Relaxed crystal structures

TbPdGa2 (Cmcm), relaxed in r2SCAN:
{"group": "Cmcm", "cell": {"a": 4.417, "b": 10.107, "c": 6.577}, "sites": [["Tb", "4c", 0, 0.0895, 0.25], ["Pd", "4c", 0, 0.7997, 0.25], ["Ga", "8f", 0, 0.3728, 0.0546]]}

TbNiAl2 (Cmcm), relaxed in r2SCAN:
{"group": "Cmcm", "cell": {"a": 4.033, "b": 10.321, "c": 6.833}, "sites": [["Tb", "4c", 0, 0.0589, 0.25], ["Ni", "4c", 0, 0.7841, 0.25], ["Al", "8f", 0, 0.3379, 0.0554]]}

TbNiGa2 (Cmcm), relaxed in r2SCAN:
{"group": "Cmcm", "cell": {"a": 4.08, "b": 10.172, "c": 6.615}, "sites": [["Tb", "4c", 0, 0.069, 0.25], ["Ni", "4c", 0, 0.7891, 0.25], ["Ga", "8f", 0, 0.3507, 0.0549]]}

TbPtAl2 (Cmcm), relaxed in r2SCAN:
{"group": "Cmcm", "cell": {"a": 4.228, "b": 10.4, "c": 6.944}, "sites": [["Tb", "4c", 0, 0.0679, 0.25], ["Pt", "4c", 0, 0.7875, 0.25], ["Al", "8f", 0, 0.3503, 0.0541]]}

LaPdAl2 (Cmcm), relaxed in r2SCAN:
{"group": "Cmcm", "cell": {"a": 4.255, "b": 11.4, "c": 7.09}, "sites": [["La", "4c", 0, 0.0552, 0.25], ["Pd", "4c", 0, 0.7834, 0.25], ["Al", "8f", 0, 0.3298, 0.0578]]}

LaPdGa2 (Cmcm), no spin, relaxed in r2SCAN:
{"group": "Cmcm", "cell": {"a": 4.399, "b": 11.013, "c": 6.812}, "sites": [["La", "4c", 0, 0.0716, 0.25], ["Pd", "4c", 0, 0.7909, 0.25], ["Ga", "8f", 0, 0.3516, 0.0591]]}

CePtGa2 (Cmcm), relaxed in r2SCAN:
{"group": "Cmcm", "cell": {"a": 4.521, "b": 10.29, "c": 6.642}, "sites": [["Ce", "4c", 0, 0.096, 0.25], ["Pt", "4c", 0, 0.8058, 0.25], ["Ga", "8f", 0, 0.372, 0.055]]}

CeNiGa2 (Cmcm), relaxed in r2SCAN:
{"group": "Cmcm", "cell": {"a": 4.067, "b": 10.879, "c": 6.721}, "sites": [["Ce", "4c", 0, 0.0562, 0.25], ["Ni", "4c", 0, 0.7829, 0.25], ["Ga", "8f", 0, 0.3357, 0.0578]]}

LaNiGa2 (Cmmm), relaxed in PBEsol:
{"group": "Cmmm", "cell": {"a": 4.206, "b": 17.449, "c": 4.182}, "sites": [["La", "4j", 0, 0.3591, 0.5], ["Ni", "4i", 0, 0.0717, 0], ["Ga", "4i", 0, 0.209, 0], ["Ga", "2d", 0, 0, 0.5], ["Ga", "2b", 0.5, 0, 0]]}

LaNiGa2 (Cmcm), relaxed in PBEsol:
{"group": "Cmcm", "cell": {"a": 4.203, "b": 17.362, "c": 4.204}, "sites": [["La", "4c", 0, 0.1114, 0.25], ["Ni", "4c", 0, 0.3227, 0.25], ["Ga", "4c", 0, 0.4595, 0.25], ["Ga", "4c", 0, 0.7502, 0.25]]}

LuPdAl2 (Cmcm), relaxed in PBEsol:
{"group": "Cmcm", "cell": {"a": 4.224, "b": 9.914, "c": 6.828}, "sites": [["Lu", "4c", 0, 0.0726, 0.25], ["Pd", "4c", 0, 0.7905, 0.25], ["Al", "8f", 0, 0.3604, 0.0519]]}

Lu2NiPdAl4 (Amm2), no spin, relaxed in r2SCAN:
{"group": "Amm2", "cell": {"a": 6.863, "b": 4.119, "c": 9.903}, "sites": [["Lu", "2a", 0, 0, 0.068], ["Lu", "2b", 0.5, 0, 0.9349], ["Ni", "2a", 0, 0, 0.7911], ["Pd", "2b", 0.5, 0, 0.2155], ["Al", "4c", 0.1902, 0, 0.3552], ["Al", "4c", 0.294, 0, 0.6516]]}

LaNiGa2 (Cmcm), relaxed in PBEsol:
{"group": "Cmcm", "cell": {"a": 4.051, "b": 10.942, "c": 6.747}, "sites": [["La", "4c", 0, 0.0564, 0.25], ["Ni", "4c", 0, 0.7813, 0.25], ["Ga", "8f", 0, 0.3351, 0.0576]]}

CeNiGa2 (Cmmm), relaxed in BEEF-vdW:
{"group": "Cmmm", "cell": {"a": 4.231, "b": 17.729, "c": 4.171}, "sites": [["Ce", "4j", 0, 0.3589, 0.5], ["Ni", "4i", 0, 0.074, 0], ["Ga", "4i", 0, 0.2099, 0], ["Ga", "2d", 0, 0, 0.5], ["Ga", "2b", 0.5, 0, 0]]}

CeNiGa2 (Cmcm), relaxed in r2SCAN:
{"group": "Cmcm", "cell": {"a": 4.189, "b": 17.326, "c": 4.166}, "sites": [["Ce", "4c", 0, 0.111, 0.25], ["Ni", "4c", 0, 0.3234, 0.25], ["Ga", "4c", 0, 0.4599, 0.25], ["Ga", "4c", 0, 0.7504, 0.25]]}
